Relaxed structures: P63/mmc Ti(0001) on C2/c CaAl4O7(11-1)

9 cells of Ti(0001) on 1 of CaAl4O7(11-1), with [5-4-10] along [1-10]; the film is strained by +0.8% and −4.6% in the plane and +0.8% along its normal. The learned potential PET-MAD placed the film on the substrate, for up to three pairs of terminations. DFT then relaxed up to 6 Å on each side of the interface, with the rest of the substrate held and the rest of the film rigid, and the same atoms of each slab alone.

The interface (Al32Ca8O56Ti45), relaxed in r2SCAN+rVV10:
141
Lattice="7.7944 0 0 -1.4728 8.2568 0 0 0 43.2" pbc="T T F"
O -0.785 6.579 7.421
Ca 6.793 4.401 7.932
Ca 0.949 7.727 8.03
O 1.423 4.247 8.07
O 5.956 0.109 8.184
O 4.483 2.694 8.309
Al 2.758 3.06 8.546
Al 5.707 7.156 8.484
O 1.884 1.559 8.658
O 5.058 5.545 8.841
Al 5.45 1.45 9.163
Al 1.427 4.997 9.677
O 7.008 2.256 9.821
O 1.77 6.695 9.83
O -1.093 7.832 9.83
Al 0.734 1.274 9.956
O 2.811 3.996 10.122
Al 4.334 4.877 10.228
O -0.057 4.803 10.546
O 4.642 0.852 10.602
Al 2.773 7.487 11.037
Al 6.846 3.452 11.192
O 5.152 3.726 11.216
O 4.04 6.265 11.325
O 1.455 1.611 11.523
Ca -0.333 6.915 11.792
Ca 3.673 2.213 12.238
O 1.837 7.599 12.524
O -0.519 2.957 12.848
Al 4.377 5.556 12.903
Al 0.701 1.672 13.108
O 6.117 5.414 13.067
O 3.334 4.252 13.327
O 0.119 0.062 13.377
Al 6.933 4.234 14.076
O 4.054 6.855 14.112
Al 2.537 7.807 14.124
O 4.503 1.224 14.348
O 1.721 2.277 14.39
Al 2.214 3.951 14.614
O 0.697 4.902 14.625
Al 5.613 7.524 14.662
O 6.105 3.439 15.361
O 1.417 7.506 15.41
Al 5.523 1.829 15.629
O 6.429 6.344 15.67
Al 0.374 6.202 15.835
O 6.743 0.544 15.889
O 2.892 4.173 16.207
Ca 2.464 1.313 16.405
Ca 5.044 4.79 16.935
O 4.615 1.931 17.133
O 0.765 5.559 17.451
Al 5.661 8.159 17.505
Al 1.984 4.274 17.711
O -0.393 8.016 17.67
O 4.618 6.854 17.93
O 1.403 2.665 17.979
O 6.811 1.201 18.715
Al 5.294 2.153 18.727
Al 0.422 6.837 18.678
O 5.787 3.827 18.951
O 3.005 4.879 18.992
Al 3.498 6.554 19.216
O 1.981 7.505 19.228
Al 0.575 1.87 19.264
O -0.431 6.037 19.939
O 4.145 1.887 20
O 1.409 0.697 20.246
Al 6.789 4.426 20.229
Al 3.143 0.548 20.39
O 0.208 3.125 20.53
O 4.135 6.782 20.857
Ca 3.673 3.926 21.081
Ca 6.277 7.509 21.368
O 5.822 4.499 21.688
O 2.051 8.162 21.985
Al 0.559 2.526 22.191
O 2.291 2.402 22.376
Al 3.273 6.931 22.41
O 7.381 1.172 22.638
O 2.598 5.365 22.689
Al 3.223 1.169 23.165
Al 6.532 4.88 23.218
O -0.65 6.511 23.168
O 0.22 3.866 23.342
O 4.76 2.013 23.428
O 4.152 7.576 23.824
Al 6.267 1.015 24.011
Al 1.68 4.679 23.968
O 2.555 0.287 24.514
O 5.429 4.586 24.536
Al -0.182 7.265 24.656
Al 4.487 3.098 24.8
O 2.769 3.789 25.05
O 0.874 5.654 25.308
Ti 4.487 7.416 25.993
Ti 3.315 0.27 26.4
Ti -0.027 3.917 26.537
Ti 5.245 4.919 26.527
Ti 0.374 0.824 26.578
Ti 2.438 5.574 26.717
Ti 5.562 1.801 26.907
Ti 2.913 2.847 26.892
Ti -0.364 6.463 27.083
Ti 1.06 2.499 28.822
Ti 3.051 7.23 28.812
Ti 6.339 3.589 28.887
Ti 0.358 8.151 28.941
Ti 6.857 0.604 28.99
Ti 3.633 4.385 28.974
Ti 0.915 5.18 29.01
Ti 5.657 6.21 28.997
Ti 3.982 1.596 29.096
Ti 3.309 0.068 31.312
Ti 0.547 0.985 31.312
Ti 5.58 1.903 31.312
Ti 2.818 2.82 31.312
Ti 0.056 3.737 31.312
Ti 5.089 4.655 31.312
Ti 2.327 5.572 31.312
Ti -0.435 6.49 31.312
Ti 4.598 7.407 31.312
Ti 6.818 0.698 33.681
Ti 4.056 1.616 33.681
Ti 1.294 2.533 33.681
Ti 6.327 3.451 33.681
Ti 3.565 4.368 33.681
Ti 0.803 5.285 33.681
Ti 5.836 6.203 33.681
Ti 3.074 7.12 33.681
Ti 0.313 8.038 33.681
Ti 3.348 0.068 35.88
Ti 0.586 0.985 35.88
Ti 5.619 1.903 35.88
Ti 2.857 2.82 35.88
Ti 0.095 3.737 35.88
Ti 5.128 4.655 35.88
Ti 2.366 5.572 35.88
Ti -0.396 6.49 35.88
Ti 4.637 7.407 35.88

The strained slab of P63/mmc Ti(0001) alone (Ti45), relaxed in r2SCAN+rVV10:
45
Lattice="7.7944 0 0 -1.4728 8.2568 0 0 0 22.4" pbc="T T F"
Ti 0.989 0.812 6.611
Ti 6.02 1.729 6.613
Ti 3.258 2.645 6.615
Ti 0.499 3.563 6.611
Ti 5.531 4.482 6.609
Ti 2.768 5.398 6.611
Ti 0.006 6.314 6.614
Ti 5.04 7.233 6.613
Ti 2.28 8.151 6.61
Ti 7.239 0.536 8.805
Ti 4.476 1.452 8.806
Ti 1.712 2.37 8.807
Ti 6.746 3.289 8.803
Ti 3.986 4.207 8.804
Ti 1.225 5.122 8.806
Ti 6.256 6.039 8.806
Ti 3.493 6.957 8.805
Ti 0.733 7.876 8.803
Ti 0.936 0.816 11.202
Ti 5.968 1.733 11.202
Ti 3.207 2.651 11.202
Ti 0.445 3.568 11.202
Ti 5.477 4.486 11.202
Ti 2.716 5.403 11.202
Ti -0.046 6.321 11.202
Ti 4.987 7.238 11.202
Ti 2.225 8.155 11.202
Ti 7.206 0.529 13.57
Ti 4.445 1.447 13.57
Ti 1.683 2.364 13.57
Ti 6.715 3.282 13.57
Ti 3.954 4.199 13.57
Ti 1.192 5.116 13.57
Ti 6.225 6.034 13.57
Ti 3.463 6.951 13.57
Ti 0.701 7.869 13.57
Ti 0.975 0.816 15.77
Ti 6.007 1.734 15.77
Ti 3.246 2.651 15.77
Ti 0.484 3.568 15.77
Ti 5.516 4.486 15.77
Ti 2.755 5.403 15.77
Ti -0.007 6.321 15.77
Ti 5.026 7.238 15.77
Ti 2.264 8.155 15.77

The interface (Al32Ca8O56Ti45), relaxed in r2SCAN+rVV10:
141
Lattice="7.7944 0 0 -1.4728 8.2568 0 0 0 43.2" pbc="T T F"
O 1.277 4.277 7.372
Ca 6.78 3.909 7.566
O 5.773 0.108 7.674
O 4.442 2.795 7.805
Al 2.629 3.073 7.889
O 1.761 1.622 8.019
O 5.203 5.51 8.173
Al 5.303 7.218 8.38
Al 5.264 1.45 8.642
Al 1.33 5.114 8.944
O 6.93 2.191 9.209
Al 0.748 1.224 9.324
O 2.729 4.112 9.385
O 1.563 6.747 9.354
O -1.252 7.814 9.371
Al 4.316 4.798 9.526
O -0.164 4.726 9.785
O 4.625 0.835 10.123
Al 2.687 7.456 10.431
Al 6.808 3.41 10.568
O 5.104 3.694 10.585
O 4.064 6.261 10.602
O 1.458 1.602 10.896
Ca -0.274 6.87 11.169
Ca 3.638 2.191 11.672
O 1.815 7.55 11.945
O -0.499 2.969 12.203
Al 4.383 5.557 12.259
O 6.117 5.414 12.433
Al 0.701 1.672 12.474
O 0.119 0.062 12.743
O 3.334 4.252 12.693
Al 6.933 4.234 13.442
O 4.054 6.855 13.478
Al 2.537 7.807 13.49
O 4.503 1.224 13.714
O 1.721 2.277 13.756
Al 2.214 3.951 13.98
O 0.697 4.902 13.991
Al 5.613 7.524 14.028
O 6.105 3.439 14.727
O 1.417 7.506 14.776
Al 5.523 1.829 14.995
O 6.429 6.344 15.036
Al 0.374 6.202 15.201
O 6.743 0.544 15.255
O 2.892 4.173 15.573
Ca 2.464 1.313 15.771
Ca 5.044 4.79 16.301
O 4.615 1.931 16.499
O 0.765 5.559 16.817
Al 5.661 8.159 16.871
O -0.393 8.016 17.036
Al 1.984 4.274 17.077
O 1.403 2.665 17.345
O 4.618 6.854 17.296
Al 0.422 6.837 18.044
O 6.811 1.201 18.081
Al 5.294 2.153 18.093
O 5.787 3.827 18.317
O 3.005 4.879 18.358
Al 0.575 1.87 18.63
Al 3.498 6.554 18.582
O 1.981 7.505 18.594
O -0.406 6.041 19.329
O 4.173 1.852 19.379
Al 6.807 4.448 19.62
O 1.378 0.7 19.657
Al 3.121 0.546 19.793
O 0.205 3.122 19.895
O 4.247 6.773 20.112
Ca 3.833 3.906 20.367
Ca 6.341 7.431 20.995
O 5.991 4.567 21.183
O 2.063 8.124 21.386
Al 0.683 2.596 21.516
Al 3.314 6.85 21.594
O 2.402 2.334 21.667
O 2.732 5.233 21.794
O -0.183 1.302 22.305
Al 3.296 1.151 22.589
O 4.456 7.473 22.702
O 0.441 3.891 22.798
Al 6.71 4.913 22.756
O -0.425 6.526 22.854
O 4.835 1.925 23.005
Al 6.206 0.796 23.258
Al 2.025 4.687 23.261
O 2.601 0.479 24.054
O 5.581 4.568 24.05
O 2.819 3.455 24.241
Al 4.569 3.132 24.348
O 1.944 6.092 24.291
Ca 0.845 2.016 24.408
Al 0.376 7.047 24.352
O 6.525 1.043 24.977
Ti 5.682 5.117 26.045
Ti 3.23 0.552 26.129
Ti 2.387 6.099 26.204
Ti 5.084 7.931 26.436
Ti 3.015 3.282 26.55
Ti 5.849 2.355 26.652
Ti 0.376 4.24 26.893
Ti -0.129 7.005 26.976
Ti 0.957 1.55 27.203
Ti 3.933 4.92 28.621
Ti 3.313 7.657 28.638
Ti 4.233 2.073 28.848
Ti 6.962 1.138 28.945
Ti 6.556 3.975 28.916
Ti 6.012 6.679 28.93
Ti 2.208 0.282 29.029
Ti 1.228 5.752 28.964
Ti 1.591 3.148 29.124
Ti 3.566 0.57 31.272
Ti 0.804 1.487 31.272
Ti 5.837 2.404 31.272
Ti 3.075 3.322 31.272
Ti 0.313 4.239 31.272
Ti 5.346 5.157 31.272
Ti 2.584 6.074 31.272
Ti -0.178 6.992 31.272
Ti 4.855 7.909 31.272
Ti 2.042 0.283 33.64
Ti 7.075 1.2 33.64
Ti 4.313 2.118 33.64
Ti 1.551 3.035 33.64
Ti 6.584 3.953 33.64
Ti 3.822 4.87 33.64
Ti 1.061 5.787 33.64
Ti 6.093 6.705 33.64
Ti 3.331 7.622 33.64
Ti 3.605 0.57 35.839
Ti 0.843 1.487 35.839
Ti 5.876 2.405 35.839
Ti 3.114 3.322 35.839
Ti 0.352 4.239 35.839
Ti 5.385 5.157 35.839
Ti 2.623 6.074 35.839
Ti -0.138 6.992 35.839
Ti 4.894 7.909 35.839

The interface (Al32Ca8O56Ti45), relaxed in r2SCAN+rVV10:
141
Lattice="7.7944 0 0 -1.4728 8.2568 0 0 0 43.2" pbc="T T F"
O 6.026 0.185 7.199
O 4.657 2.745 7.441
O 1.674 1.76 7.554
Al 2.997 2.747 7.563
O 5.372 5.603 7.717
Al 5.573 7.266 7.818
Al 5.597 1.502 8.218
O 2.724 4.308 8.349
Al 1.361 5.25 8.831
O 1.58 6.902 8.843
Al 4.402 4.862 8.897
Al 0.794 1.302 8.965
O 7.06 2.226 8.976
O -1.127 7.874 8.977
O 4.705 0.909 9.619
O 0.05 4.788 9.758
Al 2.745 7.548 9.944
O 5.044 3.791 10.108
O 3.957 6.208 10.12
Al 6.768 3.491 10.165
O 1.581 1.663 10.504
Ca -0.261 6.936 10.823
Ca 3.731 2.172 11.305
O 1.866 7.63 11.469
O 7.223 2.93 11.795
Al 4.371 5.55 11.766
Al 0.689 1.679 12.031
O 6.109 5.432 12.016
O 3.279 4.287 12.219
O 0.119 0.062 12.304
Al 6.933 4.234 13.003
O 4.054 6.855 13.039
Al 2.537 7.807 13.051
O 4.503 1.224 13.275
O 1.721 2.277 13.316
Al 2.214 3.951 13.54
O 0.697 4.902 13.552
Al 5.613 7.524 13.588
O 6.105 3.439 14.288
O 1.417 7.506 14.337
Al 5.523 1.829 14.556
O 6.429 6.344 14.597
O 6.743 0.544 14.816
Al 0.374 6.202 14.762
O 2.892 4.173 15.134
Ca 2.464 1.313 15.332
Ca 5.044 4.79 15.862
O 4.615 1.931 16.06
O 0.765 5.559 16.378
Al 5.661 8.159 16.432
Al 1.984 4.274 16.638
O -0.393 8.016 16.596
O 1.403 2.665 16.906
O 4.618 6.854 16.857
O 6.811 1.201 17.642
Al 0.422 6.837 17.605
Al 5.294 2.153 17.653
O 5.787 3.827 17.877
O 3.005 4.879 17.919
Al 3.498 6.554 18.143
Al 0.575 1.87 18.191
O 1.981 7.505 18.154
O 4.173 1.852 18.94
O -0.406 6.041 18.89
O 1.391 0.69 19.2
Al 6.807 4.432 19.159
Al 3.131 0.547 19.364
O 0.233 3.147 19.419
O 4.215 6.747 19.703
Ca 3.763 3.908 19.951
Ca 6.338 7.362 20.536
O 5.948 4.509 20.689
Al 0.689 2.486 21.014
O 2.064 8.17 20.974
O 2.423 2.304 21.107
Al 3.245 6.872 21.151
O 2.635 5.296 21.477
O 7.467 1.215 21.615
Al 3.22 1.208 22.235
O 0.4 3.742 22.314
Al 6.636 4.643 22.291
O 4.35 7.414 22.356
O -0.795 6.353 22.611
Al 6.257 0.785 22.805
O 4.78 1.715 22.909
Al 1.939 4.553 22.865
O 2.232 0.357 23.395
O 5.526 4.259 23.55
O 2.831 3.253 23.58
Al 0.298 7.006 23.833
O 1.44 5.683 24.125
Al 4.48 3.014 24.242
Ca 5.054 6.381 24.193
Ca 1.015 2.059 24.282
O 6.97 0.622 24.404
O -0.447 6.861 25.499
Ti 1.078 5.459 26.166
Ti 6.672 0.791 26.32
Ti 6.266 3.456 26.836
Ti 3.986 1.792 26.912
Ti 3.624 4.527 26.947
Ti 0.306 8.223 26.905
Ti 5.974 6.348 27.03
Ti 3.177 7.173 27.024
Ti 1.177 2.71 27.212
Ti -0.67 5.027 29.043
Ti 5.274 0.554 29.058
Ti 1.382 6.914 29.053
Ti -1.281 7.968 29.104
Ti 2.511 1.406 29.198
Ti 7.356 2.324 29.2
Ti 4.715 3.322 29.175
Ti 2.05 4.321 29.165
Ti 4.287 6.005 29.233
Ti 6.772 0.823 31.519
Ti 4.011 1.74 31.519
Ti 1.249 2.658 31.519
Ti 6.282 3.575 31.519
Ti 3.52 4.493 31.519
Ti 0.758 5.41 31.519
Ti 5.79 6.328 31.519
Ti 3.029 7.245 31.519
Ti 0.267 8.162 31.519
Ti 5.249 0.536 33.887
Ti 2.487 1.454 33.887
Ti -0.275 2.371 33.887
Ti 4.758 3.289 33.887
Ti 1.996 4.206 33.887
Ti -0.766 5.123 33.887
Ti 4.267 6.041 33.887
Ti 1.505 6.958 33.887
Ti -1.257 7.876 33.887
Ti 6.811 0.823 36.087
Ti 4.05 1.741 36.087
Ti 1.288 2.658 36.087
Ti 6.321 3.575 36.087
Ti 3.559 4.493 36.087
Ti 0.797 5.41 36.087
Ti 5.83 6.328 36.087
Ti 3.068 7.245 36.087
Ti 0.306 8.163 36.087
